Relaxed structures: Fd-3m PrPt2(111) on P63/mmc Nd(0001)

4 cells of PrPt2(111) on 9 of Nd(0001), with [1-10] along [11-20]; the film is strained by +0.8% and +0.8% in the plane and −0.5% along its normal. The learned potential PET-MAD placed the film on the substrate, for up to three pairs of terminations. DFT then relaxed up to 6 Å on each side of the interface, with the rest of the substrate held and the rest of the film rigid, and the same atoms of each slab alone.

The interface (36 Nd, 24 Pr and 48 Pt atoms), relaxed in r2SCAN+rVV10:
108
Lattice="11.0721 0 0 -5.5361 9.5887 0 0 0 38.4" pbc="T T F"
Nd 0.012 2.121 7.219
Nd 3.702 2.121 7.219
Nd 7.393 2.121 7.219
Nd -1.834 5.317 7.219
Nd 1.857 5.317 7.219
Nd 5.548 5.317 7.219
Nd -3.679 8.514 7.219
Nd 0.012 8.514 7.219
Nd 3.702 8.514 7.219
Nd -1.83 3.185 10.036
Nd 1.861 3.185 10.036
Nd 5.552 3.185 10.036
Nd -3.675 6.381 10.036
Nd 0.015 6.381 10.036
Nd 3.706 6.381 10.036
Nd -5.521 9.578 10.036
Nd -1.83 9.578 10.036
Nd 1.861 9.578 10.036
Nd 0.048 2.126 12.834
Nd 1.989 5.194 12.813
Nd 3.449 8.593 12.82
Nd -3.669 8.662 12.766
Nd -0.193 8.335 12.914
Nd 3.894 2.088 13.43
Nd 7.649 2.253 13.383
Nd 5.583 5.959 13.404
Nd -1.718 5.357 13.835
Nd 6.188 0.236 15.669
Nd 2.613 6.659 15.716
Nd 4.573 9.543 15.684
Nd 5.725 3.893 15.849
Nd -2.826 8.715 15.78
Nd 1.14 3.172 15.96
Nd 5.945 6.91 18.097
Nd 8.176 1.744 18.186
Pr 4.066 1.592 18.252
Nd 0.413 7.441 18.3
Pt 3.297 8.379 18.276
Pt 0.409 3.883 18.5
Pt -2.401 8.339 18.526
Pt 6.07 3.867 18.57
Pr -2.21 5.199 18.956
Pr 0.529 0.755 19.054
Pr 3.103 5.117 19.077
Pt 4.627 7.693 20.647
Pt 8.829 0.473 20.72
Pt -0.951 2.922 20.71
Pt 1.828 2.921 20.729
Pt 3.14 0.475 20.795
Pt 4.594 2.978 20.799
Pt 7.39 2.96 20.791
Pt 0.446 5.325 20.809
Pt 5.999 5.333 20.824
Pt -3.73 7.676 20.779
Pt -0.997 7.658 20.827
Pt 1.917 7.661 20.776
Pr 5.996 0.511 21.95
Pr 0.43 0.479 22.425
Pr -2.36 5.328 22.418
Pr 3.254 5.344 22.452
Pt 3.182 2.136 22.978
Pt 8.774 2.108 22.963
Pt 0.458 6.923 22.992
Pt 5.933 6.96 22.993
Pr 0.451 3.709 23.509
Pr 3.144 8.556 23.537
Pr 5.997 3.633 23.562
Pr -2.256 8.543 23.563
Pt 1.833 1.321 25.193
Pt 4.595 1.32 25.187
Pt 7.369 1.321 25.193
Pt 10.131 1.32 25.187
Pt 3.211 3.721 25.194
Pt 8.748 3.721 25.194
Pt -0.935 6.115 25.193
Pt 1.827 6.115 25.187
Pt 4.601 6.115 25.193
Pt 7.363 6.115 25.187
Pt 0.443 8.516 25.194
Pt 5.979 8.516 25.194
Pr 0.441 3.721 26.881
Pr 5.977 3.721 26.881
Pr -2.327 8.515 26.881
Pr 3.209 8.515 26.881
Pt 0.442 0.525 27.434
Pt 5.978 0.525 27.434
Pt -2.326 5.319 27.434
Pt 3.21 5.319 27.434
Pr 3.212 2.126 27.917
Pr 8.748 2.126 27.917
Pr 0.444 6.92 27.917
Pr 5.98 6.92 27.917
Pt 0.461 2.139 29.685
Pt 5.997 2.139 29.685
Pt -0.927 4.503 29.679
Pt 1.817 4.523 29.688
Pt 4.609 4.503 29.679
Pt 7.353 4.523 29.688
Pt -2.307 6.933 29.685
Pt 3.229 6.933 29.685
Pt -3.695 9.298 29.679
Pt -0.951 9.317 29.688
Pt 1.841 9.298 29.679
Pt 4.585 9.317 29.688
Pr 3.198 2.137 31.187
Pr 8.734 2.137 31.187
Pr 0.43 6.931 31.187
Pr 5.966 6.931 31.187

The strained slab of Fd-3m PrPt2(111) alone (24 Pr and 48 Pt atoms), relaxed in r2SCAN+rVV10:
72
Lattice="11.0721 0 0 -5.5361 9.5887 0 0 0 26.88" pbc="T T F"
Pr 3.185 1.945 6.928
Pt 0.807 3.32 7.449
Pt 5.574 3.495 7.493
Pt 3.135 8.368 7.527
Pt -2.491 8.691 7.492
Pr 0.165 0.157 7.886
Pr 3.224 5.461 7.878
Pr -2.567 5.261 7.973
Pr 5.995 0.318 8.544
Pt -0.975 2.806 9.581
Pt 7.382 2.882 9.624
Pt 0.376 5.114 9.582
Pt -1.064 7.419 9.623
Pt 8.745 0.422 9.724
Pt 5.885 5.18 9.676
Pt 1.748 7.482 9.723
Pt -3.803 7.569 9.674
Pt 3.09 0.386 9.772
Pt 1.738 2.768 9.819
Pt 4.48 2.798 9.769
Pt 4.502 7.577 9.783
Pr 0.4 0.263 11.419
Pr -2.473 5.206 11.416
Pr 3.247 5.19 11.416
Pt 3.115 1.98 11.94
Pt 8.803 2.034 11.853
Pt 0.379 6.618 11.852
Pt 5.941 6.743 11.933
Pr 5.955 3.092 12.301
Pr -1.969 8.548 12.303
Pr 2.775 8.569 12.316
Pr 0.392 3.553 12.411
Pt 1.788 1.148 14.128
Pt 4.549 1.148 14.122
Pt 7.324 1.148 14.128
Pt 10.085 1.148 14.122
Pt 3.166 3.549 14.128
Pt 8.702 3.549 14.128
Pt -0.98 5.942 14.128
Pt 1.781 5.942 14.122
Pt 4.556 5.942 14.128
Pt 7.317 5.942 14.122
Pt 0.398 8.343 14.128
Pt 5.934 8.343 14.128
Pr 0.395 3.548 15.816
Pr 5.931 3.548 15.816
Pr -2.373 8.343 15.816
Pr 3.163 8.343 15.816
Pt 0.397 0.352 16.369
Pt 5.933 0.352 16.369
Pt -2.371 5.146 16.369
Pt 3.165 5.146 16.369
Pr 3.167 1.953 16.852
Pr 8.703 1.953 16.852
Pr 0.398 6.747 16.852
Pr 5.935 6.747 16.852
Pt 0.416 1.966 18.62
Pt 5.952 1.966 18.62
Pt -0.972 4.331 18.614
Pt 1.772 4.35 18.623
Pt 4.564 4.331 18.614
Pt 7.308 4.35 18.623
Pt -2.352 6.761 18.62
Pt 3.184 6.761 18.62
Pt -3.74 9.125 18.614
Pt -0.996 9.144 18.623
Pt 1.796 9.125 18.614
Pt 4.54 9.144 18.623
Pr 3.152 1.964 20.122
Pr 8.688 1.964 20.122
Pr 0.384 6.759 20.122
Pr 5.92 6.759 20.122

The interface (36 Nd, 24 Pr and 48 Pt atoms), relaxed in r2SCAN+rVV10:
108
Lattice="11.0721 0 0 -5.5361 9.5887 0 0 0 36" pbc="T T F"
Nd 0.012 2.121 6.515
Nd 3.702 2.121 6.515
Nd 7.393 2.121 6.515
Nd -1.834 5.317 6.515
Nd 1.857 5.317 6.515
Nd 5.548 5.317 6.515
Nd -3.679 8.514 6.515
Nd 0.012 8.514 6.515
Nd 3.702 8.514 6.515
Nd -1.83 3.185 9.333
Nd 1.861 3.185 9.333
Nd 5.552 3.185 9.333
Nd -3.675 6.381 9.333
Nd 0.015 6.381 9.333
Nd 3.706 6.381 9.333
Nd -5.521 9.578 9.333
Nd -1.83 9.578 9.333
Nd 1.861 9.578 9.333
Nd 6.961 1.856 11.924
Nd -0.431 3.943 12.145
Nd 4.067 4.157 12.138
Nd 1.828 1.21 12.192
Nd 2.005 7.811 12.213
Nd 5.755 7.524 12.356
Nd -1.515 7.201 12.676
Nd 9.714 0.749 13.244
Nd 7.35 4.805 13.207
Nd 4.636 0.702 13.527
Nd 1.771 5.191 13.849
Nd 1.427 2.046 15.587
Nd 7.369 2.006 15.588
Nd 4.314 7.051 15.579
Nd -3.447 8.244 15.579
Nd 4.445 3.647 15.656
Nd -1.152 4.397 15.669
Nd 1.077 8.227 15.662
Pr 9.945 0.486 17.045
Pr 7.133 5.294 17.022
Pr 4.39 0.498 17.1
Pr 1.662 5.266 17.162
Pt 1.628 0.476 18.323
Pt 8.558 2.917 18.342
Pt 5.799 7.688 18.309
Pt 7.167 0.483 18.354
Pt 0.225 2.894 18.363
Pt 3.024 2.869 18.375
Pt 5.79 2.9 18.361
Pt 4.422 5.285 18.355
Pt 3.002 7.698 18.36
Pt -1.162 5.326 18.508
Pt -2.511 7.67 18.459
Pt 0.207 7.679 18.511
Pr 4.411 0.504 20.241
Pr 9.924 0.497 20.224
Pr 7.164 5.278 20.212
Pr 1.636 5.288 20.28
Pt 4.392 3.695 20.647
Pt -3.937 8.497 20.647
Pt -1.14 3.655 20.662
Pt 1.661 8.5 20.663
Pr 4.403 6.903 21.148
Pr 1.613 2.08 21.152
Pr 7.163 2.097 21.163
Pr -1.155 6.893 21.268
Pt -1.139 2.099 22.89
Pt 4.397 2.099 22.89
Pt -2.529 4.493 22.89
Pt 0.242 4.491 22.884
Pt 3.007 4.493 22.89
Pt 5.778 4.491 22.884
Pt -3.907 6.893 22.89
Pt 1.629 6.893 22.89
Pt -5.297 9.287 22.89
Pt -2.526 9.285 22.884
Pt 0.239 9.287 22.89
Pt 3.01 9.285 22.884
Pr 1.625 2.091 24.568
Pr 7.161 2.091 24.568
Pr -1.143 6.885 24.568
Pr 4.393 6.885 24.568
Pt 4.392 0.496 25.11
Pt 9.928 0.496 25.11
Pt 1.624 5.29 25.11
Pt 7.16 5.29 25.11
Pr -1.142 3.691 25.711
Pr 4.394 3.691 25.711
Pr -3.91 8.486 25.711
Pr 1.626 8.486 25.711
Pt 0.242 1.293 27.326
Pt 3.009 1.298 27.331
Pt 5.778 1.293 27.326
Pt 8.545 1.298 27.331
Pt 1.626 3.696 27.321
Pt 7.162 3.696 27.321
Pt -2.526 6.087 27.326
Pt 0.241 6.093 27.331
Pt 3.01 6.087 27.326
Pt 5.777 6.093 27.331
Pt -1.142 8.49 27.321
Pt 4.394 8.49 27.321
Pr -1.152 3.696 29.234
Pr 4.384 3.696 29.234
Pr -3.92 8.491 29.234
Pr 1.616 8.491 29.234
Pt 1.609 2.119 29.531
Pt 7.146 2.119 29.531
Pt -1.159 6.913 29.531
Pt 4.377 6.913 29.531

The strained slab of Fd-3m PrPt2(111) alone (24 Pr and 48 Pt atoms), relaxed in r2SCAN+rVV10:
72
Lattice="11.0721 0 0 -5.5361 9.5887 0 0 0 25.92" pbc="T T F"
Pr 1.738 4.785 6.72
Pr 7.263 4.775 6.717
Pr -1.032 9.569 6.714
Pr 4.5 9.574 6.716
Pt 1.892 0 8.197
Pt 7.379 0.009 8.21
Pt 0.33 2.255 8.201
Pt 5.872 2.294 8.206
Pt 3.063 2.478 8.205
Pt 8.608 2.459 8.197
Pt -0.89 4.79 8.2
Pt 4.628 4.811 8.211
Pt -2.459 7.036 8.198
Pt 3.078 7.067 8.201
Pt 0.278 7.269 8.201
Pt 5.813 7.288 8.203
Pr 7.292 4.769 9.945
Pr -1.014 9.577 9.943
Pr 4.513 9.568 9.945
Pr 1.757 4.774 9.951
Pt -1.015 3.173 10.403
Pt 4.516 3.177 10.407
Pt -3.786 7.969 10.402
Pt 1.744 7.969 10.405
Pr 1.746 1.578 10.959
Pr 7.284 1.581 10.963
Pr -1.021 6.377 10.957
Pr 4.52 6.379 10.962
Pt 4.521 1.581 12.644
Pt 10.057 1.581 12.644
Pt 0.366 3.973 12.638
Pt 3.131 3.975 12.644
Pt 5.902 3.973 12.638
Pt 8.667 3.975 12.644
Pt 1.753 6.376 12.644
Pt 7.289 6.376 12.644
Pt -2.402 8.767 12.638
Pt 0.363 8.77 12.644
Pt 3.134 8.767 12.638
Pt 5.899 8.77 12.644
Pr 1.749 1.573 14.322
Pr 7.285 1.573 14.322
Pr -1.019 6.368 14.322
Pr 4.517 6.368 14.322
Pt 1.748 4.773 14.865
Pt 7.284 4.773 14.865
Pt -1.02 9.567 14.865
Pt 4.516 9.567 14.865
Pr -1.018 3.174 15.465
Pr 4.518 3.174 15.465
Pr -3.786 7.968 15.465
Pr 1.75 7.968 15.465
Pt 0.367 0.775 17.08
Pt 3.133 0.781 17.085
Pt 5.903 0.775 17.08
Pt 8.669 0.781 17.085
Pt 1.75 3.178 17.076
Pt 7.286 3.178 17.076
Pt -2.401 5.569 17.08
Pt 0.365 5.575 17.085
Pt 3.135 5.569 17.08
Pt 5.902 5.575 17.085
Pt -1.018 7.973 17.076
Pt 4.518 7.973 17.076
Pr -1.028 3.179 18.988
Pr 4.508 3.179 18.988
Pr -3.796 7.973 18.988
Pr 1.74 7.973 18.988
Pt 1.734 1.601 19.285
Pt 7.27 1.601 19.285
Pt -1.034 6.396 19.285
Pt 4.502 6.396 19.285

The interface (36 Nd, 24 Pr and 48 Pt atoms), relaxed in r2SCAN+rVV10:
108
Lattice="11.0721 0 0 -5.5361 9.5887 0 0 0 36" pbc="T T F"
Nd 0.012 2.121 6.545
Nd 3.702 2.121 6.545
Nd 7.393 2.121 6.545
Nd -1.834 5.317 6.545
Nd 1.857 5.317 6.545
Nd 5.548 5.317 6.545
Nd -3.679 8.514 6.545
Nd 0.012 8.514 6.545
Nd 3.702 8.514 6.545
Nd -1.83 3.185 9.363
Nd 1.861 3.185 9.363
Nd 5.552 3.185 9.363
Nd -3.675 6.381 9.363
Nd 0.015 6.381 9.363
Nd 3.706 6.381 9.363
Nd -5.521 9.578 9.363
Nd -1.83 9.578 9.363
Nd 1.861 9.578 9.363
Nd 9.198 1.001 12.223
Nd 0.042 4.34 12.197
Nd 7.233 4.348 12.214
Nd 1.776 1.106 12.432
Nd 5.543 1.12 12.437
Nd -1.891 7.438 12.421
Nd 1.808 7.475 12.516
Nd 3.665 4.276 12.562
Nd 5.495 7.498 12.565
Nd 9.167 3.257 14.633
Nd -0.103 6.204 15.318
Nd 7.413 6.201 15.324
Nd 7.52 0.195 15.393
Nd 10.833 0.217 15.401
Nd 1.505 3.34 15.357
Nd 5.77 3.335 15.388
Nd 3.638 0.03 15.475
Nd 3.655 6.403 15.549
Pr 9.136 3.185 17.825
Pr 3.598 3.113 17.964
Pr 0.83 7.949 17.99
Pr 6.372 7.929 17.999
Pt 0.912 4.801 18.055
Pt 6.262 4.806 18.077
Pt 3.612 9.47 18.069
Pt -1.963 9.521 18.3
Pr 0.793 1.573 18.973
Pr 6.406 1.569 18.962
Pr -1.926 6.313 18.956
Pr 3.593 6.33 19.086
Pt 9.125 1.546 20.461
Pt 2.19 3.946 20.523
Pt 4.992 3.94 20.534
Pt -0.554 3.959 20.465
Pt 7.736 3.956 20.45
Pt 2.219 8.756 20.542
Pt 4.967 8.758 20.541
Pt 3.589 1.542 20.561
Pt 0.822 6.332 20.551
Pt 6.372 6.33 20.56
Pt -3.324 8.739 20.582
Pt -0.564 8.744 20.555
Pr 0.814 1.557 22.264
Pr 6.358 1.559 22.258
Pr -1.948 6.341 22.259
Pr 3.587 6.344 22.315
Pt 9.129 3.148 22.729
Pt 3.588 3.159 22.767
Pt 0.828 7.948 22.773
Pt 6.344 7.943 22.778
Pr 0.826 4.743 23.29
Pr 6.362 4.743 23.29
Pr -1.942 9.537 23.29
Pr 3.594 9.537 23.29
Pt -0.559 2.345 24.965
Pt 2.215 2.345 24.971
Pt 4.977 2.345 24.965
Pt 7.751 2.345 24.971
Pt -1.943 4.746 24.971
Pt 3.593 4.746 24.971
Pt -3.327 7.139 24.965
Pt -0.553 7.14 24.971
Pt 2.209 7.139 24.965
Pt 4.983 7.14 24.971
Pt -4.711 9.54 24.971
Pt 0.825 9.54 24.971
Pr 0.82 4.745 26.681
Pr 6.357 4.745 26.681
Pr -1.948 9.539 26.681
Pr 3.589 9.539 26.681
Pt 0.823 1.548 27.157
Pt 6.359 1.548 27.157
Pt -1.945 6.342 27.157
Pt 3.591 6.342 27.157
Pr 3.589 3.15 28.305
Pr 9.125 3.15 28.305
Pr 0.821 7.944 28.305
Pr 6.357 7.944 28.305
Pt 2.234 0.741 29.328
Pt 4.952 0.739 29.327
Pt 7.77 0.741 29.328
Pt 10.488 0.739 29.327
Pt 0.823 3.183 29.325
Pt 6.359 3.183 29.325
Pt -0.534 5.535 29.328
Pt 2.184 5.534 29.327
Pt 5.002 5.535 29.328
Pt 7.72 5.534 29.327
Pt -1.945 7.977 29.325
Pt 3.591 7.977 29.325

The strained slab of Fd-3m PrPt2(111) alone (24 Pr and 48 Pt atoms), relaxed in r2SCAN+rVV10:
72
Lattice="11.0721 0 0 -5.5361 9.5887 0 0 0 25.6" pbc="T T F"
Pr 3.495 3.254 7.147
Pr 0.693 7.934 7.124
Pr 6.204 7.97 7.108
Pr 9.042 3.169 7.169
Pt 6.201 4.795 7.649
Pt -2.087 9.535 7.635
Pt 3.462 9.553 7.642
Pt 0.689 4.807 7.652
Pr 6.246 1.541 8.296
Pr 0.776 1.553 8.317
Pr -2.086 6.4 8.298
Pr 3.48 6.409 8.341
Pt 7.65 3.969 9.845
Pt 3.501 1.582 9.871
Pt 9.029 1.58 9.878
Pt -0.661 3.966 9.898
Pt 2.114 3.97 9.86
Pt 4.877 3.97 9.912
Pt 0.719 6.373 9.908
Pt 6.257 6.376 9.902
Pt -3.433 8.762 9.909
Pt -0.659 8.762 9.862
Pt 2.096 8.771 9.905
Pt 4.882 8.773 9.87
Pr 0.694 1.585 11.632
Pr 6.243 1.582 11.621
Pr -2.063 6.366 11.622
Pr 3.472 6.367 11.639
Pt 3.464 3.165 12.126
Pt 9.001 3.176 12.125
Pt 0.7 7.976 12.131
Pt 6.236 7.974 12.13
Pr 0.708 4.767 12.657
Pr 6.244 4.767 12.657
Pr -2.06 9.561 12.657
Pr 3.476 9.561 12.657
Pt -0.677 2.369 14.332
Pt 2.097 2.37 14.338
Pt 4.859 2.369 14.332
Pt 7.633 2.37 14.338
Pt -2.061 4.771 14.338
Pt 3.475 4.771 14.338
Pt -3.446 7.164 14.332
Pt -0.671 7.164 14.338
Pt 2.091 7.164 14.332
Pt 4.865 7.164 14.338
Pt -4.829 9.565 14.338
Pt 0.707 9.565 14.338
Pr 0.702 4.769 16.047
Pr 6.238 4.769 16.047
Pr -2.066 9.563 16.047
Pr 3.47 9.563 16.047
Pt 0.704 1.572 16.524
Pt 6.241 1.572 16.524
Pt -2.063 6.367 16.524
Pt 3.472 6.367 16.524
Pr 3.471 3.174 17.671
Pr 9.007 3.174 17.671
Pr 0.703 7.969 17.671
Pr 6.239 7.969 17.671
Pt 2.116 0.765 18.695
Pt 4.834 0.764 18.694
Pt 7.652 0.765 18.695
Pt 10.37 0.764 18.694
Pt 0.705 3.207 18.691
Pt 6.241 3.207 18.691
Pt -0.652 5.56 18.695
Pt 2.066 5.558 18.694
Pt 4.884 5.56 18.695
Pt 7.602 5.558 18.694
Pt -2.063 8.001 18.691
Pt 3.473 8.001 18.691
